Relaxed point defects in BrMgIAsBi (R3m)

Each is one defect in a periodic cell, named by the atoms that it adds and removes. Nearby atoms may have rearranged, and its site needn't be the most stable one. Unless it was free, the lattice is the bulk crystal's, which may come from another functional.

As in place of one Mg atom (As15Bi14Br14I14Mg13, charge +1), relaxed in r2SCAN+rVV10:
70
Lattice="-7.9798 -6.9107 0 1.995 -10.3661 0 -3.9899 -2.3036 22.8796" pbc="T T T"
Br -3.974 -13.816 0.044
Br -5.967 -17.188 0.123
Br -5.889 -10.399 0.113
Br -1.907 -10.378 0.101
Br -4.032 -6.957 0.109
Br -0.001 -6.831 0.105
Br -2.052 -3.494 0.12
Mg -5.914 -12.665 1.497
Mg -2.011 -12.702 1.496
Mg -3.925 -9.258 1.495
Mg 0.034 -9.138 1.498
Mg -2.053 -5.764 1.5
Mg -5.995 -5.703 1.504
As 0.02 -2.293 1.892
I -5.981 -14.93 3.262
I -3.941 -11.508 3.26
I -1.987 -8.051 3.252
I -4.009 -4.617 3.26
I 0.011 -11.512 3.36
I -5.992 -8.075 3.381
I 0.007 -4.578 3.368
As -1.969 -10.406 6.5
As -4.032 -6.929 6.47
As 0.02 -6.892 6.48
As -3.986 -13.819 6.568
As -6.004 -10.382 6.584
As -7.961 -6.931 6.579
As -1.993 -3.437 6.575
Bi -3.979 -9.216 8.019
Bi -0.028 -9.19 8.024
Bi -2.032 -5.798 7.999
Bi -6.019 -12.688 8.094
Bi -2.014 -12.66 8.103
Bi -8 -9.218 8.135
Bi -5.979 -5.767 8.084
Br -5.996 -14.988 11.453
Br -7.998 -11.531 11.453
Br -4.005 -11.525 11.453
Br -0.012 -11.522 11.455
Br -5.992 -8.076 11.451
Br -2.007 -8.075 11.458
Br -3.999 -4.615 11.454
Mg -7.994 -13.834 12.931
Mg -4.003 -13.829 12.929
Mg -5.999 -10.376 12.93
Mg -2.01 -10.372 12.934
Mg -7.991 -6.92 12.931
Mg -4 -6.921 12.931
Mg -2.009 -3.463 12.932
I -7.994 -16.134 14.633
I -6.002 -12.678 14.629
I -2.012 -12.676 14.631
I -7.996 -9.222 14.631
I -4.008 -9.222 14.634
I -5.998 -5.764 14.628
I -2.01 -5.768 14.632
As -7.983 -13.811 17.973
As -3.989 -13.809 17.975
As -9.976 -10.366 17.978
As -5.99 -10.364 17.997
As -2 -10.359 17.975
As -7.983 -6.907 17.971
As -3.999 -6.902 17.975
Bi -9.96 -14.965 19.498
Bi -5.966 -14.972 19.496
Bi -7.97 -11.524 19.516
Bi -3.965 -11.515 19.513
Bi -9.961 -8.061 19.499
Bi -5.974 -8.052 19.51
Bi -3.975 -4.604 19.51

Mg in place of one Br atom (As14Bi14Br13I14Mg15, charge -1), relaxed in r2SCAN+rVV10:
70
Lattice="-7.9798 -6.9107 0 1.995 -10.3661 0 -3.9899 -2.3036 22.8796" pbc="T T T"
Br -4.016 -13.835 0.128
Br -1.906 -10.417 0.114
Br -5.967 -10.316 0.113
Br -4.01 -6.926 0.101
Br 0.078 -6.935 0.091
Br -1.969 -3.409 0.12
Mg 0.204 -9.331 1.549
Mg -3.948 -9.207 1.54
Mg -6.146 -5.851 1.542
Mg -1.961 -5.751 1.524
Mg 0.024 -2.041 1.507
Mg -5.977 -12.658 1.556
Mg -1.971 -12.69 1.562
I -1.924 -8.068 3.201
I -4.002 -4.64 3.215
I 0.013 -4.553 3.203
I -3.968 -11.506 3.256
I -5.931 -8.067 3.336
I -5.975 -14.945 3.35
I -0.001 -11.537 3.356
As -3.977 -13.825 6.561
As -5.976 -10.38 6.56
As -1.995 -10.365 6.56
As -7.972 -6.915 6.556
As -3.971 -6.915 6.566
As -0.002 -6.907 6.566
As -1.994 -3.479 6.556
Bi -5.996 -12.677 8.098
Bi -2.003 -12.668 8.091
Bi -7.999 -9.222 8.081
Bi -4.007 -9.216 8.099
Bi -0.013 -9.215 8.088
Bi -5.995 -5.763 8.09
Bi -2.008 -5.76 8.115
Br -6.011 -14.967 11.472
Br -7.991 -11.526 11.478
Br -4.004 -11.518 11.482
Br -0.023 -11.509 11.472
Br -5.998 -8.068 11.462
Br -2.007 -8.069 11.481
Br -3.996 -4.6 11.464
Mg -4.005 -13.818 12.947
Mg -7.996 -6.912 12.941
Mg -4.005 -6.911 12.944
Mg -2.007 -3.453 12.949
Mg -7.997 -13.818 12.966
Mg -6.003 -10.36 12.959
Mg -2.013 -10.361 12.969
I -2.007 -12.665 14.645
I -8.005 -9.206 14.638
I -5.999 -5.751 14.613
I -2.023 -5.756 14.649
I -7.986 -16.121 14.658
I -6.002 -12.66 14.657
I -4.015 -9.212 14.659
As -3.964 -13.837 17.919
As -1.965 -10.349 17.897
As -8.02 -13.771 17.992
As -7.693 -6.942 17.967
As -9.99 -10.462 18.14
As -6.235 -10.287 18.179
As -4.068 -7.03 18.196
Bi -5.956 -14.975 19.425
Bi -3.925 -11.538 19.409
Bi -9.887 -15.055 19.528
Bi -9.987 -8.031 19.463
Bi -4.09 -4.539 19.612
Bi -8.043 -11.621 19.706
Bi -6.016 -8.084 19.774
Mg -1.961 -12.536 21.712

Mg in place of one I atom (As14Bi14Br14I13Mg15, charge +1), relaxed in r2SCAN+rVV10:
70
Lattice="-7.9798 -6.9107 0 1.995 -10.3661 0 -3.9899 -2.3036 22.8796" pbc="T T T"
Br -3.97 -13.811 0.209
Br -1.972 -10.39 0.245
Br -5.965 -10.347 0.24
Br -3.971 -6.879 0.202
Br -1.995 -3.44 0.208
Br -7.925 -6.864 0.257
Br -0.026 -6.871 0.263
Mg -3.946 -9.218 1.629
Mg 0.008 -9.193 1.625
Mg 0.021 -2.239 1.635
Mg -1.981 -12.815 1.7
Mg -6.005 -12.667 1.65
Mg -5.82 -5.652 1.711
Mg -2.136 -5.653 1.714
I -5.945 -14.971 3.383
I -3.952 -11.569 3.375
I -0.017 -11.534 3.377
I -5.908 -8 3.377
I -2.014 -8.016 3.377
I -0.04 -4.541 3.363
Mg -4.001 -4.606 4.402
As -5.967 -10.396 6.329
As -2.107 -3.549 6.437
As -3.88 -13.923 6.505
As -1.953 -10.408 6.465
As -7.955 -6.884 6.487
As -0.033 -6.949 6.475
As -3.971 -6.813 6.519
Bi -8.008 -9.281 7.845
Bi -5.978 -12.678 7.885
Bi -4.017 -9.234 7.89
Bi -0.014 -9.235 8.045
Bi -1.993 -12.671 8.056
Bi -6 -5.794 8.107
Bi -1.975 -5.756 8.078
Br -6.005 -14.985 11.349
Br -4.006 -11.53 11.345
Br -6.012 -8.088 11.337
Br -2.02 -8.079 11.346
Br -2.009 -1.172 11.349
Br -7.99 -11.538 11.354
Br -4.006 -4.623 11.353
Mg -8.002 -13.837 12.845
Mg -4.012 -13.833 12.844
Mg -6.004 -10.382 12.846
Mg -2.013 -10.384 12.841
Mg -8.002 -6.927 12.841
Mg -4.013 -6.931 12.841
Mg -2.011 -3.47 12.848
I -8.006 -16.14 14.535
I -6.007 -12.684 14.535
I -2.022 -12.682 14.533
I -8.001 -9.23 14.537
I -4.01 -9.231 14.532
I -6.01 -5.773 14.53
I -2.018 -5.775 14.535
As -7.982 -13.81 17.965
As -3.99 -13.81 17.963
As -9.974 -10.358 17.963
As -5.983 -10.358 17.963
As -1.999 -10.355 17.96
As -7.98 -6.899 17.953
As -3.988 -6.898 17.961
Bi -9.958 -14.968 19.499
Bi -5.965 -14.969 19.497
Bi -7.958 -11.51 19.502
Bi -3.97 -11.511 19.504
Bi -9.955 -8.053 19.493
Bi -5.967 -8.054 19.492
Bi -3.97 -4.599 19.499

Mg in place of one I atom (As14Bi14Br14I13Mg15, charge -1), relaxed in r2SCAN+rVV10:
70
Lattice="-7.9798 -6.9107 0 1.995 -10.3661 0 -3.9899 -2.3036 22.8796" pbc="T T T"
Br -5.984 -10.366 0.049
Br -1.973 -10.375 0.044
Br -3.961 -13.823 0.052
Br -7.956 -6.916 0.079
Br -3.971 -6.905 0.07
Br 0.005 -6.92 0.061
Br -1.982 -3.472 0.119
Mg -5.97 -12.673 1.5
Mg -1.976 -12.679 1.524
Mg -3.972 -9.214 1.501
Mg 0.017 -9.224 1.511
Mg -5.966 -5.757 1.521
Mg -1.982 -5.756 1.543
Mg 0.01 -2.305 1.533
I -5.974 -14.966 3.225
I -3.98 -11.517 3.217
I 0.008 -11.514 3.248
I -5.965 -8.067 3.233
I -1.984 -8.067 3.233
I 0.027 -4.614 3.247
I -3.985 -4.61 3.262
As -3.988 -13.824 6.633
As -5.983 -10.37 6.601
As -1.998 -10.374 6.61
As -7.983 -6.915 6.601
As -3.991 -6.911 6.616
As 0.004 -6.915 6.617
As -1.998 -3.462 6.611
Bi -7.996 -9.215 8.136
Bi -4.013 -9.217 8.144
Bi -0.019 -9.222 8.146
Bi -6.006 -12.66 8.157
Bi -2.006 -12.666 8.16
Bi -6.013 -5.768 8.156
Bi -2.012 -5.76 8.152
Br -6.021 -14.911 11.399
Br -7.993 -11.484 11.439
Br -3.966 -11.516 11.44
Br -6.032 -8.089 11.439
Br -2.012 -8.084 11.431
Br -4.066 -4.649 11.391
Br -9.946 -8.084 11.465
Mg -7.947 -13.839 12.844
Mg -4.016 -13.828 12.789
Mg -4.018 -6.853 12.835
Mg -2.04 -10.401 12.886
Mg -6.314 -10.183 13.137
Mg -9.587 -10.157 13.206
Mg -7.99 -7.359 13.196
I -7.971 -16.162 14.591
I -1.967 -12.718 14.581
I -6.018 -12.632 14.602
I -4.049 -9.159 14.594
I -6.048 -5.782 14.572
I -1.967 -5.742 14.558
Mg -7.976 -9.308 16.217
As -3.953 -13.795 17.714
As -9.91 -10.371 17.785
As -1.962 -10.279 17.825
As -7.939 -6.978 17.804
As -8.106 -13.767 17.96
As -6.072 -10.319 17.96
As -3.97 -6.87 17.993
Bi -5.886 -14.961 19.244
Bi -3.861 -11.573 19.29
Bi -9.976 -8.088 19.305
Bi -9.988 -14.989 19.497
Bi -8.053 -11.472 19.457
Bi -5.976 -7.972 19.464
Bi -4.357 -4.629 19.587

Mg in place of one As atom (As13Bi14Br14I14Mg15, charge +1), relaxed in r2SCAN+rVV10:
70
Lattice="-7.9798 -6.9107 0 1.995 -10.3661 0 -3.9899 -2.3036 22.8796" pbc="T T T"
Br -4.036 -13.872 0.201
Br -1.938 -10.412 0.188
Br -5.948 -10.293 0.166
Br -7.951 -6.911 0.238
Br -3.969 -6.919 0.197
Br 0.054 -6.911 0.19
Br -1.973 -3.413 0.221
Mg -2.036 -12.715 1.588
Mg -5.973 -12.586 1.559
Mg -3.929 -9.223 1.609
Mg 0.007 -9.208 1.608
Mg -1.967 -5.754 1.621
Mg 0.046 -2.298 1.65
Mg -5.938 -5.79 1.659
I -3.985 -11.535 3.306
I -1.973 -8.069 3.327
I -3.954 -4.595 3.344
I 0.047 -4.615 3.326
I -5.985 -15.019 3.441
I 0.048 -11.48 3.441
I -5.951 -8.063 3.431
Mg -6.35 -17.004 5.776
As -4.062 -14.007 6.446
As -1.9 -3.326 6.445
As -2.141 -10.439 6.479
As -0.018 -6.865 6.541
As -5.921 -10.363 6.632
As -3.819 -6.869 6.603
Bi -6.033 -5.995 7.927
Bi -2.026 -12.772 7.973
Bi -0.102 -9.299 7.953
Bi -7.885 -9.013 7.954
Bi -5.96 -12.796 8.074
Bi -3.918 -9.215 8.145
Bi -1.867 -5.573 8.123
Br -6.011 -14.987 11.419
Br -7.984 -11.516 11.429
Br -4.008 -11.527 11.42
Br -0.025 -11.532 11.416
Br -6.001 -8.075 11.428
Br -2.014 -8.055 11.442
Br -4.016 -4.621 11.424
Mg -7.997 -13.828 12.912
Mg -4.016 -13.833 12.901
Mg -5.999 -10.371 12.915
Mg -2.015 -10.371 12.904
Mg -8.007 -6.92 12.9
Mg -4.007 -6.918 12.916
Mg -2.018 -3.461 12.903
I -8.006 -16.134 14.607
I -6.004 -12.675 14.608
I -2.023 -12.678 14.6
I -8.005 -9.219 14.603
I -4.01 -9.222 14.613
I -6.011 -5.767 14.601
I -2.016 -5.757 14.61
As -7.98 -13.811 17.963
As -3.994 -13.811 17.969
As -9.976 -10.354 17.966
As -5.983 -10.353 17.968
As -1.995 -10.356 17.97
As -7.983 -6.903 17.969
As -3.993 -6.899 17.966
Bi -9.956 -14.962 19.495
Bi -5.97 -14.968 19.498
Bi -7.959 -11.511 19.494
Bi -3.971 -11.511 19.501
Bi -9.957 -8.058 19.502
Bi -5.966 -8.053 19.5
Bi -3.972 -4.599 19.497

Mg in place of one As atom (As13Bi14Br14I14Mg15, charge -1), loosely relaxed in r2SCAN+rVV10:
70
Lattice="-7.9798 -6.9107 0 1.995 -10.3661 0 -3.9899 -2.3036 22.8796" pbc="T T T"
Br -3.975 -13.815 0.012
Br -5.96 -10.369 0.015
Br -1.982 -10.37 0.008
Br 0.03 -6.914 0.004
Br -1.979 -3.445 -0.001
Mg -5.963 -12.667 1.502
Mg -1.981 -12.668 1.496
Mg -3.972 -9.221 1.496
Mg 0.013 -9.209 1.482
Mg -5.969 -5.764 1.478
Mg -1.984 -5.76 1.466
Mg 0.011 -2.303 1.479
I -3.973 -4.61 3.145
I 0.003 -4.611 3.146
I -5.965 -14.99 3.175
I -3.972 -11.524 3.186
I 0.021 -11.496 3.17
I -5.987 -8.068 3.167
I -1.99 -8.05 3.154
As -6.031 -10.424 6.309
As -2.015 -10.241 6.334
As 0.067 -6.932 6.299
As -2.042 -3.342 6.275
As -3.897 -13.924 6.429
As -4.155 -6.931 6.399
Mg -7.869 -6.871 7.426
Bi -2.014 -5.698 7.69
Bi -5.959 -12.707 7.811
Bi -1.997 -12.552 7.829
Bi -4.09 -9.255 7.841
Bi -8.02 -9.638 8.04
Bi -0.31 -8.984 8.077
Bi -5.557 -5.503 8.305
Br -5.998 -14.98 11.561
Br -8.001 -11.555 11.606
Br -4.004 -11.539 11.556
Br -9.989 -8.081 11.554
Br -5.996 -8.076 11.559
Br -2.036 -8.06 11.599
Br -3.963 -4.603 11.65
Mg -8.006 -13.838 13.021
Mg -4.002 -13.831 13.014
Mg -6.003 -10.387 12.997
Mg -2.014 -10.38 12.992
Mg -7.997 -6.922 12.982
Mg -4.003 -6.92 13.038
Mg -1.995 -3.466 13.047
I -8 -16.147 14.726
I -6 -12.685 14.737
I -2.014 -12.667 14.748
I -7.986 -9.216 14.736
I -4.016 -9.238 14.733
I -6.013 -5.772 14.735
I -2.009 -5.774 14.78
As -7.979 -13.816 18.032
As -3.993 -13.815 18.036
As -9.976 -10.354 18.036
As -5.988 -10.358 18.035
As -1.997 -10.357 18.037
As -7.984 -6.902 18.038
As -3.995 -6.905 18.035
Bi -9.956 -14.966 19.563
Bi -5.968 -14.968 19.569
Bi -7.963 -11.516 19.563
Bi -3.974 -11.514 19.564
Bi -9.959 -8.056 19.569
Bi -5.969 -8.059 19.566
Bi -3.971 -4.604 19.563
Br -11.953 -9.211 22.873
Br -7.972 -9.225 22.873

Mg in place of one Bi atom (As14Bi13Br14I14Mg15, charge -1), relaxed in r2SCAN+rVV10:
70
Lattice="-7.9798 -6.9107 0 1.995 -10.3661 0 -3.9899 -2.3036 22.8796" pbc="T T T"
Br -3.974 -13.811 0.017
Br -1.968 -10.353 0.044
Br -7.97 -6.91 0.047
Br -3.974 -6.92 0.043
Br 0.005 -6.897 0.041
Br -5.971 -10.354 0.05
Br -1.973 -3.448 0.052
Mg -5.967 -12.66 1.525
Mg -1.985 -12.663 1.529
Mg -3.972 -9.214 1.546
Mg 0.014 -9.2 1.542
Mg -1.987 -5.753 1.542
Mg -5.975 -5.748 1.52
Mg 0.013 -2.296 1.552
I -5.972 -14.947 3.195
I -3.967 -11.521 3.211
I 0.007 -11.505 3.231
I -5.97 -8.052 3.226
I -1.987 -8.053 3.233
I -3.999 -4.606 3.191
I 0.011 -4.601 3.227
As -5.827 -10.481 6.524
As -7.954 -6.696 6.524
As -2.183 -3.557 6.46
As -1.941 -10.334 6.618
As -3.988 -6.956 6.603
As -0.019 -6.886 6.614
As -3.982 -13.832 6.718
Mg -8.003 -9.209 7.054
Bi -6.041 -12.646 8.139
Bi -1.943 -12.645 8.117
Bi -4.014 -9.243 8.104
Bi 0.035 -9.196 8.116
Bi -5.981 -5.815 8.146
Bi -2.037 -5.707 8.084
Br -5.989 -14.975 11.516
Br -7.993 -11.506 11.497
Br -3.996 -11.526 11.514
Br -9.967 -8.072 11.499
Br -6.006 -8.08 11.502
Br -2.007 -8.066 11.506
Br -4 -4.608 11.517
Mg -7.99 -13.82 12.934
Mg -5.997 -10.373 12.944
Mg -2.001 -10.37 12.937
Mg -7.984 -6.915 12.944
Mg -4.004 -6.915 12.939
Mg -2.005 -3.455 12.945
Mg -3.997 -13.825 12.95
I -7.993 -16.126 14.661
I -5.998 -12.675 14.67
I -2.008 -12.666 14.672
I -7.992 -9.215 14.673
I -4.002 -9.216 14.665
I -5.996 -5.762 14.676
I -2.008 -5.767 14.665
As -7.985 -13.817 18.021
As -3.995 -13.814 18.016
As -9.98 -10.361 18.017
As -5.991 -10.36 18.021
As -2.001 -10.358 18.02
As -7.987 -6.902 18.018
As -3.995 -6.904 18.018
Bi -5.972 -8.057 19.55
Bi -9.962 -14.969 19.554
Bi -5.967 -14.969 19.553
Bi -7.968 -11.516 19.553
Bi -3.976 -11.516 19.552
Bi -9.961 -8.06 19.551
Bi -3.977 -4.603 19.55

Bi in place of one Br atom (As14Bi15Br13I14Mg14, charge +2), relaxed in r2SCAN+rVV10:
70
Lattice="-7.9798 -6.9107 0 1.995 -10.3661 0 -3.9899 -2.3036 22.8796" pbc="T T T"
Br -3.966 -13.805 0.139
Br -1.964 -10.354 0.137
Br -5.957 -10.347 0.136
Br -7.958 -6.892 0.138
Br -3.966 -6.893 0.131
Br 0.03 -6.893 0.131
Br -1.974 -3.432 0.142
Mg -5.96 -12.65 1.601
Mg -1.973 -12.648 1.609
Mg -3.964 -9.195 1.599
Mg 0.024 -9.192 1.6
Mg -5.964 -5.741 1.599
Mg -1.969 -5.741 1.595
Mg 0.02 -2.285 1.605
I -5.972 -14.95 3.341
I -3.967 -11.493 3.338
I -5.967 -8.042 3.326
I -1.971 -8.041 3.33
I -3.972 -4.586 3.324
I 0.02 -4.588 3.329
I 0.021 -11.483 3.351
As -2.066 -3.301 6.634
As -4.056 -13.708 6.67
As -6.003 -10.274 6.74
As -2.038 -10.185 6.742
As -4.081 -6.856 6.665
As -8.018 -6.826 6.812
As -7.974 -13.714 6.924
Bi -2.175 -5.581 8.135
Bi -2.074 -12.559 8.182
Bi -5.974 -5.595 8.236
Bi -5.952 -12.531 8.33
Bi -8.058 -9.17 8.251
Bi -0.048 -9.156 8.334
Bi -4.061 -9.083 8.295
Bi -3.809 -4.93 10.792
Br -5.941 -15.032 11.408
Br -7.904 -11.677 11.379
Br -3.963 -11.584 11.449
Br -6.119 -8.296 11.369
Br -1.87 -8.293 11.384
Br -9.936 -8.062 11.407
Mg -3.999 -7.173 12.674
Mg -1.951 -3.48 12.78
Mg -7.974 -13.931 12.888
Mg -6.011 -10.473 12.917
Mg -1.949 -10.461 12.938
Mg -7.986 -6.992 12.889
Mg -4.095 -13.786 12.967
I -5.915 -5.833 14.423
I -2.058 -5.837 14.42
I -7.953 -16.193 14.628
I -1.983 -12.782 14.552
I -8.001 -9.296 14.584
I -3.999 -9.295 14.56
I -6.042 -12.736 14.658
As -2.006 -10.353 17.844
As -7.951 -6.893 17.823
As -8.015 -13.778 17.851
As -3.974 -13.802 17.862
As -9.98 -10.37 17.876
As -5.993 -10.345 17.887
As -3.998 -6.883 17.86
Bi -5.979 -14.955 19.333
Bi -9.942 -8.034 19.342
Bi -9.967 -14.964 19.369
Bi -7.965 -11.504 19.411
Bi -3.966 -11.505 19.389
Bi -5.965 -8.033 19.395
Bi -3.975 -4.598 19.409

Bi in place of one Br atom (As14Bi15Br13I14Mg14, charge -2), relaxed in r2SCAN+rVV10:
70
Lattice="-7.9798 -6.9107 0 1.995 -10.3661 0 -3.9899 -2.3036 22.8796" pbc="T T T"
Br -3.975 -13.819 0.08
Br -5.971 -10.363 0.084
Br -1.978 -10.358 0.084
Br -7.966 -6.908 0.088
Br -3.977 -6.908 0.082
Br 0.018 -6.913 0.088
Br -1.979 -3.458 0.08
Mg -5.973 -12.667 1.568
Mg -1.981 -12.666 1.56
Mg -3.976 -9.21 1.568
Mg 0.014 -9.212 1.577
Mg -5.971 -5.754 1.566
Mg -1.983 -5.756 1.567
Mg 0.012 -2.303 1.567
I -5.966 -14.967 3.264
I -3.983 -11.519 3.256
I 0.009 -11.522 3.256
I -5.97 -8.061 3.261
I -1.988 -8.054 3.263
I -3.978 -4.598 3.259
I 0.006 -4.6 3.264
As -2.002 -10.386 6.506
As -7.973 -6.927 6.516
As 0.032 -6.891 6.548
As -5.978 -10.38 6.588
As -3.987 -6.832 6.717
As -2.029 -3.48 6.742
As -3.912 -13.832 6.778
Bi -0.02 -9.228 8.004
Bi -6.025 -12.668 8.14
Bi -7.971 -9.175 8.108
Bi -3.97 -9.234 8.078
Bi -1.981 -12.601 8.3
Bi -6.036 -5.782 8.278
Bi -1.969 -5.779 8.277
Bi -4.003 -4.618 10.901
Br -7.956 -18.309 11.507
Br -6.126 -15.011 11.502
Br -7.856 -11.599 11.475
Br -4.011 -11.366 11.475
Br -6.128 -8.163 11.476
Br -1.906 -8.167 11.499
Mg -3.909 -13.878 12.708
Mg -4.014 -6.818 12.706
Mg -2.095 -3.527 12.714
Mg -5.999 -10.376 12.949
Mg -8.003 -13.832 12.973
Mg -1.999 -10.378 12.969
Mg -7.992 -6.911 12.971
I -5.938 -12.695 14.618
I -2.026 -12.673 14.638
I -8.051 -9.269 14.616
I -4.017 -9.15 14.613
I -6.011 -5.775 14.643
I -2.005 -5.772 14.649
I -7.997 -16.13 14.742
As -7.978 -13.802 17.932
As -3.988 -13.811 17.933
As -9.976 -10.358 17.936
As -5.988 -10.358 17.939
As -2.007 -10.362 17.935
As -7.976 -6.911 17.933
As -3.994 -6.9 17.936
Bi -9.954 -14.964 19.466
Bi -5.964 -14.972 19.466
Bi -7.964 -11.51 19.48
Bi -3.976 -11.516 19.48
Bi -9.961 -8.056 19.471
Bi -5.966 -8.058 19.478
Bi -3.971 -4.601 19.474

Bi in place of one Br atom (As14Bi15Br13I14Mg14, charge +1, atomic moments summing to 0.6 μB), loosely relaxed in r2SCAN+rVV10:
70
Lattice="-7.9798 -6.9107 0 1.995 -10.3661 0 -3.9899 -2.3036 22.8796" pbc="T T T"
Br -3.965 -13.801 0.155
Br -5.958 -10.342 0.157
Br -1.963 -10.346 0.157
Br -7.958 -6.89 0.157
Br -3.964 -6.89 0.154
Br 0.029 -6.887 0.151
Br -1.97 -3.429 0.162
Mg -5.96 -12.646 1.615
Mg -1.973 -12.644 1.62
Mg -3.962 -9.191 1.616
Mg 0.025 -9.186 1.615
Mg -5.964 -5.736 1.611
Mg -1.967 -5.737 1.613
Mg 0.023 -2.281 1.622
I -5.969 -14.944 3.349
I -3.968 -11.491 3.346
I -5.964 -8.035 3.344
I -1.969 -8.035 3.35
I -3.973 -4.583 3.333
I 0.022 -4.583 3.35
I 0.02 -11.481 3.359
As -4.071 -13.724 6.694
As -6.005 -10.29 6.721
As -2.048 -10.202 6.725
As -8.037 -6.811 6.735
As -4.081 -6.831 6.688
As -2.091 -3.33 6.65
As -7.989 -13.711 6.915
Bi -2.086 -12.563 8.193
Bi -8.065 -9.145 8.195
Bi -6.018 -5.628 8.245
Bi -2.181 -5.585 8.19
Bi -5.973 -12.533 8.335
Bi -0.054 -9.17 8.311
Bi -4.068 -9.091 8.27
Bi -3.874 -4.859 10.905
Br -5.982 -15.047 11.388
Br -7.896 -11.664 11.375
Br -3.966 -11.543 11.42
Br -6.117 -8.291 11.36
Br -1.881 -8.286 11.372
Br -9.92 -8.059 11.394
Mg -3.997 -7.167 12.671
Mg -1.933 -3.479 12.762
Mg -7.969 -13.933 12.88
Mg -4.045 -13.816 12.854
Mg -6.002 -10.479 12.902
Mg -1.945 -10.464 12.922
Mg -7.977 -6.998 12.889
I -5.923 -5.832 14.42
I -2.036 -5.84 14.412
I -1.982 -12.782 14.523
I -3.99 -9.302 14.546
I -7.952 -16.205 14.616
I -5.999 -12.758 14.603
I -7.989 -9.31 14.58
As -7.994 -13.785 17.844
As -2.004 -10.358 17.838
As -7.949 -6.892 17.825
As -3.974 -13.802 17.856
As -9.975 -10.369 17.875
As -5.982 -10.354 17.877
As -3.993 -6.885 17.856
Bi -9.955 -14.965 19.371
Bi -5.968 -14.958 19.36
Bi -7.956 -11.511 19.411
Bi -3.96 -11.509 19.401
Bi -9.942 -8.033 19.354
Bi -5.963 -8.041 19.394
Bi -3.977 -4.599 19.409

Bi in place of one Br atom (As14Bi15Br13I14Mg14, charge -1, atomic moments summing to 0.6 μB), relaxed in r2SCAN+rVV10:
70
Lattice="-7.9798 -6.9107 0 1.995 -10.3661 0 -3.9899 -2.3036 22.8796" pbc="T T T"
Br -3.969 -13.816 0.106
Br -5.966 -10.36 0.109
Br -1.97 -10.359 0.11
Br -7.962 -6.906 0.108
Br -3.968 -6.908 0.107
Br 0.022 -6.909 0.11
Br -1.974 -3.451 0.109
Mg -5.965 -12.664 1.581
Mg -1.973 -12.662 1.582
Mg -3.969 -9.21 1.582
Mg 0.02 -9.209 1.59
Mg -5.968 -5.753 1.578
Mg -1.976 -5.755 1.584
Mg 0.016 -2.297 1.584
I -5.964 -14.964 3.29
I -3.971 -11.514 3.288
I 0.015 -11.509 3.299
I -5.968 -8.058 3.284
I -1.98 -8.057 3.294
I -3.977 -4.599 3.282
I 0.018 -4.598 3.29
As -7.931 -13.814 6.684
As -3.954 -13.842 6.745
As -5.966 -10.375 6.667
As -2.001 -10.354 6.673
As -7.987 -6.923 6.664
As -3.994 -6.878 6.717
As -2.026 -3.486 6.706
Bi -5.981 -12.66 8.227
Bi -8.002 -9.226 8.175
Bi -4.005 -9.203 8.202
Bi -0.01 -9.216 8.179
Bi -1.995 -12.686 8.281
Bi -5.986 -5.755 8.292
Bi -2.022 -5.753 8.27
Bi -4.007 -4.622 11.001
Br -7.944 -18.312 11.429
Br -6.137 -14.995 11.425
Br -7.861 -11.593 11.415
Br -4.02 -11.373 11.42
Br -6.132 -8.174 11.408
Br -1.922 -8.187 11.429
Mg -4.017 -13.805 12.686
Mg -4.017 -6.95 12.68
Mg -1.997 -3.465 12.689
Mg -8.015 -13.841 12.92
Mg -6.009 -10.377 12.91
Mg -1.992 -10.386 12.926
Mg -8 -6.901 12.915
I -2.021 -12.696 14.534
I -5.99 -5.758 14.515
I -2.032 -5.763 14.528
I -5.965 -12.69 14.574
I -8.037 -9.253 14.575
I -4.02 -9.179 14.571
I -7.999 -16.131 14.668
As -7.981 -13.797 17.912
As -3.983 -13.809 17.919
As -9.977 -10.361 17.924
As -5.987 -10.357 17.926
As -2.003 -10.361 17.913
As -7.97 -6.902 17.91
As -3.995 -6.891 17.917
Bi -9.955 -14.963 19.441
Bi -5.966 -14.965 19.444
Bi -9.954 -8.05 19.445
Bi -7.962 -11.51 19.465
Bi -3.97 -11.512 19.461
Bi -5.964 -8.053 19.457
Bi -3.972 -4.6 19.465

Bi in place of one I atom (As14Bi15Br14I13Mg14, charge +2), relaxed in r2SCAN+rVV10:
70
Lattice="-7.9798 -6.9107 0 1.995 -10.3661 0 -3.9899 -2.3036 22.8796" pbc="T T T"
Br -1.889 -10.276 0.129
Br -3.805 -13.942 0.214
Br -5.845 -10.39 0.234
Br -0.019 -0.168 0.154
Br 0.067 -6.93 0.324
Br -3.836 -6.871 0.394
Br -1.951 -3.63 0.359
Mg -1.868 -12.539 1.395
Mg -6.048 -5.946 1.426
Mg -5.871 -12.734 1.6
Mg -3.857 -9.255 1.698
Mg 0.1 -9.238 1.659
Mg 0.12 -2.425 1.67
Mg -1.946 -5.772 2.067
I -5.758 -15.069 3.323
I -3.797 -11.682 3.307
I 0.059 -11.689 3.363
I -5.824 -8.042 3.406
I -7.736 -11.548 3.461
I -1.83 -8.217 3.498
Bi -3.777 -4.638 4.503
As -8.087 -6.774 6.448
As -6.011 -10.398 6.478
As -2.04 -10.376 6.538
As -4.057 -6.627 6.495
As -2.228 -3.501 6.554
As -4.197 -13.696 6.696
As -0.072 -6.829 6.663
Bi -8.07 -9.142 7.812
Bi -4.068 -9.082 7.846
Bi -0.096 -9.201 8.112
Bi -6.151 -5.692 8.089
Bi -2.158 -12.611 8.16
Bi -2.094 -5.707 8.181
Bi -6.167 -12.522 8.272
Br -6.034 -14.97 11.296
Br -8.052 -11.512 11.337
Br -4.029 -11.503 11.291
Br -0.037 -11.534 11.312
Br -6.047 -8.092 11.276
Br -2.044 -8.071 11.299
Br -4.051 -4.61 11.31
Mg -8.033 -13.827 12.82
Mg -4.038 -13.823 12.808
Mg -6.036 -10.362 12.82
Mg -2.025 -10.376 12.814
Mg -8.026 -6.931 12.805
Mg -4.044 -6.928 12.798
Mg -2.048 -3.457 12.839
I -8.022 -16.129 14.493
I -6.028 -12.674 14.486
I -2.052 -12.673 14.502
I -8.027 -9.218 14.511
I -4.03 -9.222 14.487
I -6.037 -5.769 14.476
I -2.053 -5.776 14.494
As -7.981 -13.805 17.935
As -3.99 -13.806 17.911
As -9.983 -10.353 17.909
As -5.987 -10.342 17.907
As -1.992 -10.337 17.907
As -7.972 -6.89 17.923
As -3.991 -6.902 17.929
Bi -7.962 -11.489 19.444
Bi -3.967 -11.496 19.431
Bi -9.957 -8.051 19.435
Bi -3.976 -4.596 19.447
Bi -9.955 -14.965 19.463
Bi -5.956 -14.957 19.455
Bi -5.966 -8.056 19.461
